Relaxed crystal structures

TlGeTe2 (Pbam), relaxed in r2SCAN+rVV10:
{"group": "Pbam", "cell": {"a": 9.043, "b": 14.785, "c": 4.126}, "sites": [["Tl", "4h", 0.1308, 0.3397, 0.5], ["Ge", "4g", 0.0632, 0.0736, 0], ["Te", "4h", 0.2488, 0.067, 0.5], ["Te", "4g", 0.901, 0.2118, 0]]}

TlGe2Te3 (P-31m), relaxed in r2SCAN+rVV10:
{"group": "P-31m", "cell": {"a": 7.278, "c": 8.682}, "sites": [["Tl", "2c", "1/3", "2/3", 0], ["Ge", "2d", "1/3", "2/3", 0.5], ["Ge", "2e", 0, 0, 0.3603], ["Te", "6k", 0.3436, 0, 0.2847]]}

TlGeTe2 (I4/mcm), relaxed in r2SCAN+rVV10:
{"group": "I4/mcm", "cell": {"a": 8.429, "c": 6.937}, "sites": [["Tl", "4a", 0, 0, 0.25], ["Ge", "4b", 0, 0.5, 0.25], ["Te", "8h", 0.1771, 0.6771, 0]]}

RbGeTe2 (I-42m), relaxed in r2SCAN+rVV10:
{"group": "I-42m", "cell": {"a": 8.757, "c": 7.082}, "sites": [["Rb", "4c", 0, 0.5, 0], ["Ge", "2a", 0, 0, 0], ["Ge", "2b", 0, 0, 0.5], ["Te", "8i", 0.17, 0.17, 0.2359]]}

CsGeTe2 (P21/c), relaxed in r2SCAN+rVV10:
{"group": "P2_1/c", "cell": {"a": 5.102, "b": 13.488, "c": 9.76, "beta": 89.45}, "sites": [["Cs", "4e", 0.934, 0.3425, 0.0678], ["Ge", "4e", 0.3112, 0.0517, 0.9621], ["Te", "4e", -0.0072, 0.0695, 0.1781], ["Te", "4e", 0.4369, 0.2104, 0.8438]]}

TlGeTe2 (P21/c), relaxed in r2SCAN+rVV10:
{"group": "P2_1/c", "cell": {"a": 4.881, "b": 12.924, "c": 8.987, "beta": 89.73}, "sites": [["Tl", "4e", 0.9461, 0.3221, 0.0944], ["Ge", "4e", 0.3094, 0.0554, 0.9617], ["Te", "4e", -0.0003, 0.0654, 0.2042], ["Te", "4e", 0.4597, 0.2267, 0.8519]]}

TlGeTe2 (P21/c), relaxed in r2SCAN+rVV10:
{"group": "P2_1/n", "cell": {"a": 9.241, "b": 13.532, "c": 9.026, "beta": 89.53}, "sites": [["Tl", "4e", 0.1258, 0.3374, 0.2521], ["Tl", "4e", 0.108, 0.3232, 0.7179], ["Ge", "4e", 0.0554, 0.0813, 0.9933], ["Ge", "4e", 0.964, 0.0492, 0.3914], ["Te", "4e", 0.886, 0.2271, 0.9891], ["Te", "4e", 0.8575, 0.2122, 0.479], ["Te", "4e", 0.206, 0.0772, 0.2385], ["Te", "4e", 0.2168, 0.0675, 0.7548]]}

CsTlGe2Te4 (P21/c), relaxed in r2SCAN+rVV10:
{"group": "P2_1/n", "cell": {"a": 10.203, "b": 13.202, "c": 9.016, "beta": 88.74}, "sites": [["Tl", "4e", 0.1562, 0.3478, 0.2555], ["Cs", "4e", 0.0637, 0.3687, 0.7113], ["Ge", "4e", 0.0383, 0.0873, 0.9907], ["Ge", "4e", 0.9571, 0.0473, 0.3933], ["Te", "4e", 0.8688, 0.2253, 1.0012], ["Te", "4e", 0.8375, 0.2074, 0.4754], ["Te", "4e", 0.1731, 0.0913, 0.2366], ["Te", "4e", 0.1872, 0.0857, 0.751]]}

TlGeTe2 (P-421m), relaxed in r2SCAN+rVV10:
{"group": "P-42_1m", "cell": {"a": 9.314, "c": 12.775}, "sites": [["Tl", "2a", 0, 0, 0], ["Tl", "2b", 0, 0, 0.5], ["Tl", "4e", 0.6386, 0.1386, 0.312], ["Ge", "4e", 0.0946, 0.5946, 0.366], ["Ge", "4e", 0.5963, 0.0963, 0.8753], ["Te", "4e", 0.1876, 0.6876, 0.5396], ["Te", "4e", 0.6935, 0.1935, 0.0432], ["Te", "8f", 0.3052, 0.4955, 0.2505]]}

TlGeTe2 (P21/c), relaxed in r2SCAN+rVV10:
{"group": "P2_1/a", "cell": {"a": 9.103, "b": 13.764, "c": 8.993, "beta": 89.06}, "sites": [["Tl", "4e", 0.1112, 0.3251, 0.2422], ["Tl", "4e", 0.1194, 0.3446, 0.7403], ["Ge", "4e", 0.0558, 0.0796, 0.9887], ["Ge", "4e", 0.9647, 0.0513, 0.3949], ["Te", "4e", 0.8745, 0.219, 0.9822], ["Te", "4e", 0.8681, 0.2128, 0.4899], ["Te", "4e", 0.207, 0.0798, 0.2345], ["Te", "4e", 0.2221, 0.0623, 0.7507]]}

InGeTe2 (P21/c), relaxed in r2SCAN+rVV10:
{"group": "P2_1/n", "cell": {"a": 8.622, "b": 13.981, "c": 8.934, "beta": 90.28}, "sites": [["In", "4e", 0.1267, 0.3392, 0.2475], ["In", "4e", 0.1089, 0.3226, 0.7228], ["Ge", "4e", 0.0662, 0.077, 0.9936], ["Ge", "4e", 0.9657, 0.0478, 0.3896], ["Te", "4e", 0.8823, 0.219, 0.9887], ["Te", "4e", 0.8599, 0.2085, 0.4807], ["Te", "4e", 0.2295, 0.0695, 0.2428], ["Te", "4e", 0.2418, 0.0584, 0.7575]]}

TlGeTe2 (P21/c), relaxed in r2SCAN:
{"group": "P2_1/a", "cell": {"a": 9.418, "b": 13.812, "c": 9.127, "beta": 89.04}, "sites": [["Tl", "4e", 0.1217, 0.323, 0.238], ["Tl", "4e", 0.1322, 0.3335, 0.7362], ["Ge", "4e", 0.0543, 0.0796, 0.9899], ["Ge", "4e", 0.9671, 0.0499, 0.3932], ["Te", "4e", 0.882, 0.2204, 0.9826], ["Te", "4e", 0.8745, 0.2128, 0.4806], ["Te", "4e", 0.201, 0.0772, 0.2327], ["Te", "4e", 0.2134, 0.0632, 0.7527]]}
